Relaxed structures from a DFT study of an interstitial N2 molecule in amorphous In-Ga-Zn oxide (In:Ga:Zn = 3:2:1)

They can include metastable forms and reference structures, such as a clean host or a free molecule. Learned potentials proposed many of the starting structures, and made any amorphous part.

A periodic cell (Ga24In36N2O102Zn12), relaxed in r2SCAN:
176
Lattice="13.0718 0 0 0 13.0718 0 0 0 13.0718" pbc="T T T"
In 2.12 12.601 0.211
O 3.53 2.558 0.313
O 2.251 10.51 0.295
O 4.338 12.802 0.346
O 8.964 1.542 0.36
In 12.624 2.655 0.432
O 9.53 6.655 0.352
O 11 3.88 0.46
Ga 6.007 8.764 0.483
Ga 11.111 5.708 0.552
Zn 9.768 8.548 0.642
O 7.859 9.166 0.683
Zn 9.168 3.436 0.819
O 6.593 6.394 0.871
Ga 4.688 1.363 1.138
Ga 2.362 3.692 1.229
Ga 1.096 9.387 1.179
O 11.714 0.933 1.268
O 3.001 5.5 1.28
Ga 5.5 11.651 1.322
O 7.235 12.252 1.399
N 5.659 3.966 1.475
O 1.019 7.628 1.728
O 12.703 10.568 1.665
N 6.41 3.225 1.78
O 1.916 0.187 2.199
O 0.614 3.254 2.189
O 11.612 6.023 2.282
O 5.68 8.849 2.308
O 4.292 11.182 2.549
O 8.692 4.193 2.57
O 9.871 9.08 2.55
In 7.216 5.702 2.789
O 5.034 1.055 2.917
O 3.066 3.401 2.989
O 1.997 9.775 2.993
Zn 8.301 12.715 3.024
Ga 11.411 0.7 3.077
In 7.696 9.167 3.055
O 10.291 12.33 3.073
Ga 4.02 9.333 3.183
In 11.271 10.427 3.239
In 1.191 11.678 3.341
In 12.61 4.628 3.497
In 3.418 5.596 3.495
O 8.393 7.139 3.529
O 11.056 2.481 3.613
In 1.464 1.883 3.651
In 10.539 7.208 3.718
O 3.34 7.648 3.666
O 8.212 1.447 3.846
Ga 9.27 2.972 3.79
O 5.519 5.159 3.796
In 1.176 7.91 3.857
O 7.617 11.12 3.907
O 12.984 0.5 4.057
O 12.177 8.541 4.125
O 1.279 5.773 4.157
In 4.315 12.369 4.22
In 4.517 2.652 4.331
O 12.667 11.146 4.647
O 4.454 10.078 4.841
O 3.061 1.247 4.859
O 11.264 5.474 4.869
O 0.31 3.259 5.092
O 7.286 8.891 5.19
O 2.385 11.71 5.161
O 3.54 4.501 5.457
O 9.458 3.148 5.666
Zn 8.034 7.229 5.734
Ga 7.867 10.636 5.67
In 7.651 1.669 5.847
In 11.519 2.49 5.842
O 5.916 2.895 5.808
O 9.928 7.548 5.882
Zn 12.604 9.575 5.901
Zn 2.798 9.87 5.886
Ga 12.674 12.622 5.895
In 5.542 5.139 6.002
O 1.327 8.647 6.032
Zn 5.519 9.034 6.037
O 11.034 0.456 6.076
In 1.524 4.787 6.062
O 7.574 5.455 6.139
O 9.611 10.448 6.22
O 4.974 12.859 6.162
O 5.113 7.169 6.323
O 7.891 12.679 6.351
Ga 11.366 6.415 6.474
In 2.826 0.084 6.658
O 0.793 0.676 6.774
O 13.05 5.747 7.116
O 11.953 8.211 7.231
O 12.327 11.226 7.155
O 6.672 10.475 7.274
In 9.919 12.215 7.265
Ga 6.269 12.28 7.3
In 8.773 4.356 7.359
O 3.909 9.231 7.481
In 9.99 8.868 7.655
O 8.033 2.437 7.769
O 2.003 3.951 7.916
O 10.42 5.526 7.858
Ga 4.207 7.293 7.892
O 11.919 2.702 7.951
In 0.744 7.694 7.969
O 3.12 1.485 8.188
O 4.903 5.226 8.157
In 0.902 2.166 8.256
O 8.112 8.087 8.282
In 3.997 3.338 8.371
O 2.531 6.721 8.351
O 2.918 11.934 8.44
O 6.563 0.023 8.898
Ga 3.655 10.327 8.926
O 10.324 10.61 8.92
O 9.381 0.202 8.969
Ga 12.15 11.101 8.982
Ga 7.017 1.79 9.134
In 11.953 4.752 9.054
In 6.721 9.27 9.266
O 8.082 4.953 9.371
O 5.725 3.026 9.512
O 5.231 7.623 9.472
O 12.192 12.875 9.544
In 10.806 1.542 9.557
Zn 8.877 6.823 9.639
Ga 2.961 0.251 9.745
O 0.068 6.534 9.706
O 10.431 7.9 9.843
O 13.008 9.739 9.843
O 5.24 10.646 9.838
In 1.898 5.342 9.853
In 6.115 5.645 9.869
Zn 8.101 12.188 9.907
O 2.699 9.231 10.03
O 1.326 1.183 10.09
O 10.444 3.555 10.057
O 0.402 3.718 10.09
O 3.044 3.53 10.477
Zn 9.828 9.629 10.607
O 8.039 10.336 10.645
O 4.452 0.843 10.659
O 8.045 2.083 10.699
Ga 8.771 3.811 10.704
Zn 3.783 7.98 10.92
O 7.477 6.958 11.064
In 12.182 7.951 11.067
Ga 13.02 0.301 11.166
O 2.76 12.03 11.193
Ga 1.533 2.807 11.329
In 1.468 10.272 11.331
In 5.025 12.044 11.42
In 4.779 2.779 11.466
O 2.741 6.352 11.549
O 11.444 1.298 11.646
O 5.436 4.788 11.64
O 7.192 12.662 11.616
O 0.125 11.832 12.136
Ga 7.554 1.239 12.323
O 10.84 9.288 12.27
O 8.331 4.373 12.374
O 12.313 6.266 12.389
O 0.7 8.586 12.364
O 0.991 1.379 12.523
Ga 7.919 6.167 12.643
O 4.725 7.948 12.594
O 1.191 4.042 12.801
In 8.002 11.086 12.816
O 9.995 11.862 12.819
O 5.997 1.869 12.926
O 5.757 10.558 12.884
In 4.54 5.955 13.031
Zn 11.725 10.875 13.027
Ga 10.454 0.528 13.061
In 1.226 6.503 13.063

A periodic cell (Ga24In36N2O102Zn12), relaxed in HSE06:
176
Lattice="13.0718 0 0 0 13.0718 0 0 0 13.0718" pbc="T T T"
In 2.094 12.601 0.215
O 8.955 1.555 0.325
O 3.506 2.561 0.312
O 9.537 6.653 0.345
O 2.239 10.521 0.294
O 11.024 3.893 0.438
O 4.321 12.814 0.354
In 12.632 2.666 0.461
Ga 11.129 5.72 0.53
Ga 5.996 8.829 0.475
Zn 9.752 8.552 0.613
O 7.849 9.195 0.665
Zn 9.195 3.44 0.807
O 6.615 6.292 0.885
Ga 4.66 1.376 1.138
Ga 2.372 3.709 1.239
Ga 1.09 9.391 1.173
O 11.686 0.958 1.258
O 3.065 5.486 1.298
Ga 5.493 11.686 1.331
O 7.233 12.245 1.417
N 5.728 3.824 1.601
O 12.691 10.549 1.649
O 1.046 7.627 1.711
N 6.423 3.115 2.056
O 1.865 0.16 2.197
O 0.612 3.256 2.204
O 11.631 6.02 2.262
O 5.695 8.85 2.3
O 9.875 9.071 2.537
O 8.708 4.164 2.578
O 4.312 11.171 2.561
In 7.246 5.681 2.794
O 4.97 1.024 2.919
O 3.059 3.385 2.996
O 1.992 9.774 2.985
Zn 8.321 12.686 3.043
Ga 11.42 0.674 3.066
In 7.705 9.148 3.05
O 10.31 12.305 3.061
Ga 4.028 9.325 3.18
In 11.28 10.408 3.216
In 1.187 11.658 3.359
In 12.627 4.648 3.496
In 3.448 5.598 3.495
O 8.416 7.128 3.516
In 1.437 1.866 3.641
O 11.055 2.435 3.637
O 3.338 7.644 3.632
In 10.559 7.214 3.688
Ga 9.287 2.948 3.802
O 5.538 5.249 3.807
In 1.192 7.894 3.831
O 8.241 1.422 3.868
O 7.652 11.079 3.915
O 12.974 0.489 4.07
O 1.3 5.76 4.146
O 12.194 8.531 4.098
In 4.284 12.352 4.223
In 4.464 2.613 4.352
O 12.653 11.135 4.632
O 11.269 5.505 4.83
O 4.443 10.058 4.841
O 3.012 1.233 4.863
O 0.289 3.25 5.077
O 7.276 8.86 5.182
O 2.383 11.698 5.172
O 3.547 4.488 5.443
O 5.925 2.905 5.728
O 9.481 3.133 5.678
Zn 8.064 7.203 5.696
Ga 7.86 10.589 5.674
In 7.635 1.686 5.834
In 11.529 2.432 5.843
O 9.939 7.559 5.883
Zn 12.641 9.548 5.886
Zn 2.799 9.851 5.898
Ga 12.688 12.576 5.925
In 1.53 4.735 6.028
In 5.54 5.139 5.995
O 1.348 8.591 5.996
Zn 5.506 9 6.022
O 11.056 0.405 6.15
O 4.951 12.86 6.144
O 7.565 5.453 6.162
O 5.071 7.152 6.333
O 9.593 10.46 6.252
O 7.868 12.707 6.343
Ga 11.361 6.406 6.452
In 2.818 0.079 6.669
O 0.798 0.673 6.771
O 13.062 5.722 7.058
O 11.967 8.187 7.22
O 6.659 10.489 7.25
O 12.513 11.155 7.16
In 9.834 12.234 7.278
Ga 6.254 12.292 7.275
In 8.773 4.354 7.357
O 3.898 9.231 7.504
O 7.977 2.463 7.746
In 10.015 8.869 7.656
O 10.444 5.486 7.822
O 11.943 2.684 7.944
O 1.981 3.944 7.902
Ga 4.21 7.292 7.917
In 0.752 7.597 7.881
O 3.12 1.498 8.187
In 0.912 2.153 8.249
O 4.909 5.223 8.162
O 8.126 8.144 8.308
In 3.954 3.371 8.415
O 2.54 6.729 8.41
O 2.942 11.953 8.454
O 6.545 0.044 8.869
Ga 3.661 10.339 8.942
O 10.362 10.639 8.873
O 9.366 0.22 8.983
In 11.952 4.729 9.035
Ga 12.184 11.115 8.956
Ga 6.976 1.811 9.118
In 6.724 9.307 9.263
O 8.084 4.97 9.363
In 10.824 1.526 9.537
O 5.683 3.028 9.518
O 5.251 7.633 9.477
O 12.212 12.889 9.525
O 0.043 6.534 9.664
Zn 8.858 6.869 9.661
Ga 2.959 0.274 9.752
O 10.434 7.93 9.824
O 5.252 10.671 9.84
In 1.869 5.372 9.895
In 6.118 5.65 9.871
O 12.981 9.795 9.922
Zn 8.053 12.236 9.922
O 10.429 3.53 10.006
O 1.324 1.21 10.093
O 0.399 3.757 10.106
O 2.734 9.275 10.087
O 3.024 3.554 10.491
Zn 9.846 9.678 10.576
O 8.048 10.375 10.637
O 4.443 0.858 10.677
O 7.995 2.103 10.683
Ga 8.769 3.805 10.674
Zn 3.795 7.979 10.936
In 12.187 7.979 11.039
O 7.476 6.935 11.081
Ga 13.018 0.318 11.161
O 2.747 12.058 11.206
Ga 1.514 2.836 11.342
In 1.462 10.29 11.346
In 4.997 12.058 11.428
In 4.762 2.796 11.478
O 11.427 1.284 11.618
O 5.407 4.802 11.624
O 2.728 6.371 11.568
O 7.159 12.689 11.638
O 10.83 9.301 12.249
O 0.134 11.871 12.156
Ga 7.522 1.279 12.316
O 8.367 4.364 12.35
O 12.318 6.301 12.369
O 0.691 8.601 12.365
O 0.966 1.415 12.518
Ga 7.929 6.139 12.648
O 4.774 7.93 12.598
O 1.189 4.068 12.828
In 7.998 11.121 12.818
O 9.986 11.876 12.818
O 5.741 10.596 12.888
Ga 10.444 0.542 13.039
O 5.981 1.916 12.95
In 1.22 6.527 13.05
Zn 11.723 10.882 13.005
In 4.589 5.954 13.064
